Relaxed structures from a DFT study of gaseous TaCl2(OH); name: dichloro(hydroxo)tantalum

They can include metastable forms and fragments. An ion may have rearranged or come apart. Learned potentials proposed many of the starting structures.

The neutral form of TaCl2(OH) (2 Cl, 1 H, 1 O and 1 Ta atoms, singlet), relaxed in ωB97X-D3(BJ):
5
pbc="F F F"
Ta -0.454 -0.065 0.119
Cl -1.139 -2.115 0.82
Cl -1.921 1.668 0.026
O 1.3 0.196 -0.362
H 2.215 0.316 -0.602

The cation of TaCl2(OH) (2 Cl, 1 H, 1 O and 1 Ta atoms, charge +1, doublet), relaxed in ωB97X-D3(BJ):
5
pbc="F F F"
Ta -0.355 0.219 0.233
Cl -1.037 2.216 -0.443
Cl -1.267 -0.746 2.006
O 0.973 -0.623 -0.66
H 1.685 -1.066 -1.135

The anion of TaCl2(OH) (2 Cl, 1 H, 1 O and 1 Ta atoms, charge -1, doublet), relaxed in ωB97X-D3(BJ):
5
pbc="F F F"
Ta -0.277 -0.063 -0.03
Cl -1.16 -2.067 0.876
Cl -1.938 1.623 0.07
O 1.432 0.114 -0.857
H 1.942 0.393 -0.059
